Relaxed surfaces of ScHf4N5 (I4/m)

Miller indices refer to the conventional cell with roughly a = 7.1 Å, c = 4.5 Å. A slab's termination, or an adsorbate's site, needn't be the most stable one. Unless it was free, the lattice is the bulk crystal's, which may come from another functional.

A (001) slab (20 Hf, 25 N and 5 Sc atoms), relaxed in r2SCAN:
50
Lattice="7.1387 0 0 0 7.1387 0 0 0 24.0384" pbc="T T F"
Sc 0 0 7.546
N 4.972 0.716 7.456
N 0.716 2.167 7.456
N 3.569 3.569 7.454
N 6.423 4.972 7.456
N 2.167 6.423 7.456
Hf 2.839 1.425 7.622
Hf 5.713 2.839 7.622
Hf 1.425 4.3 7.622
Hf 4.3 5.713 7.622
N 0 0 9.754
Hf 5.017 0.716 9.765
N 2.866 1.428 9.76
Hf 0.716 2.122 9.765
N 5.711 2.866 9.76
Sc 3.569 3.569 9.774
N 1.428 4.273 9.76
Hf 6.422 5.017 9.765
N 4.273 5.711 9.76
Hf 2.122 6.422 9.765
Sc 0 0 12.019
N 4.988 0.707 12.019
Hf 2.829 1.432 12.019
N 0.707 2.15 12.019
Hf 5.706 2.829 12.019
N 3.569 3.569 12.019
Hf 1.432 4.309 12.019
N 6.431 4.988 12.019
Hf 4.309 5.706 12.019
N 2.15 6.431 12.019
N 0 0 14.285
Hf 5.017 0.716 14.274
N 2.866 1.428 14.279
Hf 0.716 2.122 14.274
N 5.711 2.866 14.279
Sc 3.569 3.569 14.264
N 1.428 4.273 14.279
Hf 6.422 5.017 14.274
N 4.273 5.711 14.279
Hf 2.122 6.422 14.274
Hf 2.839 1.425 16.417
Hf 5.713 2.839 16.417
Hf 1.425 4.3 16.417
Hf 4.3 5.713 16.417
Sc 0 0 16.493
N 4.972 0.716 16.583
N 0.716 2.167 16.583
N 3.569 3.569 16.584
N 6.423 4.972 16.583
N 2.167 6.423 16.583

A (310) slab (20 Hf, 25 N and 5 Sc atoms), relaxed in r2SCAN:
50
Lattice="4.5192 0 0 2.2596 11.2872 0 0 0 24.0698" pbc="T T F"
N 4.519 2.25 7.432
N 2.26 0.012 7.475
N 2.26 4.522 7.478
N 4.519 6.756 7.466
N 2.26 9.028 7.502
Hf 2.26 2.272 7.636
Hf 4.519 4.504 7.642
Hf 2.26 6.769 7.636
Sc 4.519 9.029 7.564
Hf 2.26 11.285 7.616
N 0 0.002 9.773
N 2.26 2.258 9.767
Hf 4.519 2.258 9.771
Sc 2.26 4.519 9.798
N 4.519 4.523 9.776
N 2.26 6.773 9.776
Hf 4.519 6.781 9.769
N 4.519 9.02 9.779
Hf 2.26 9.05 9.766
Hf 4.519 11.255 9.783
Sc 0 0 12.035
N 2.26 0 12.035
Hf 2.26 2.248 12.003
N 4.519 2.257 12.045
N 2.26 4.502 12.028
Hf 4.519 4.521 12.04
Hf 2.26 6.766 12.03
N 4.519 6.786 12.042
N 2.26 9.03 12.025
Hf 4.519 9.039 12.067
Hf 2.26 0.032 14.287
Hf 4.519 2.237 14.303
N 2.26 2.267 14.291
Hf 2.26 4.506 14.301
N 4.519 4.515 14.293
N 2.26 6.764 14.294
Sc 4.519 6.768 14.272
Hf 2.26 9.029 14.299
N 4.519 9.029 14.303
N 2.26 11.285 14.296
Hf 4.519 4.518 16.434
Hf 2.26 6.783 16.428
Hf 4.519 9.016 16.434
Hf 4.519 0.003 16.454
Sc 2.26 2.258 16.506
N 4.519 2.26 16.568
N 2.26 4.532 16.604
N 4.519 6.765 16.592
N 2.26 9.037 16.637
N 4.519 11.275 16.594

A (100) slab (24 Hf, 30 N and 6 Sc atoms), relaxed in r2SCAN:
60
Lattice="4.5192 0 0 0 14.2773 0 0 0 25.708" pbc="T T F"
Sc 0 14.109 7.583
N 2.26 14.084 7.589
N 0 4.881 8.21
N 0 12.11 8.241
Hf 2.26 4.921 8.328
Hf 2.26 12.133 8.388
N 2.26 10.002 8.91
Hf 0 2.91 9.029
N 2.26 2.946 8.951
Hf 0 10.046 9.078
Hf 2.26 0.813 9.493
N 0 0.692 9.6
N 0 7.942 9.656
Hf 2.26 7.978 9.657
Hf 0 5.845 10.196
N 2.26 5.699 10.31
Hf 0 12.896 10.396
N 2.26 12.87 10.373
N 0 3.572 11.056
Sc 2.26 3.56 11.11
N 0 10.718 11.077
Sc 2.26 10.71 11.157
N 2.26 8.557 11.719
Hf 0 1.403 11.751
N 2.26 1.413 11.762
Hf 0 8.589 11.854
N 0 6.406 12.416
Hf 2.26 6.405 12.436
N 0 13.573 12.534
Hf 2.26 13.558 12.523
Hf 0 4.289 13.185
N 2.26 4.274 13.174
Hf 0 11.441 13.272
N 2.26 11.44 13.292
N 0 2.157 13.946
Hf 2.26 9.258 13.854
Hf 2.26 2.166 13.957
N 0 9.29 13.989
Sc 0 0.01 14.598
Sc 0 7.136 14.551
N 2.26 7.129 14.631
N 2.26 14.275 14.652
N 0 4.977 15.335
Hf 2.26 4.951 15.312
N 0 12.148 15.398
Hf 2.26 12.002 15.512
N 2.26 2.877 16.108
Hf 0 9.869 16.051
N 2.26 9.905 16.052
Hf 0 2.756 16.214
Hf 2.26 7.801 16.63
Hf 2.26 0.659 16.679
N 0 0.623 16.757
N 0 7.844 16.798
Hf 0 5.714 17.32
Hf 0 12.925 17.38
N 2.26 5.737 17.467
N 2.26 12.966 17.498
Sc 2.26 3.737 18.125
N 0 3.762 18.119
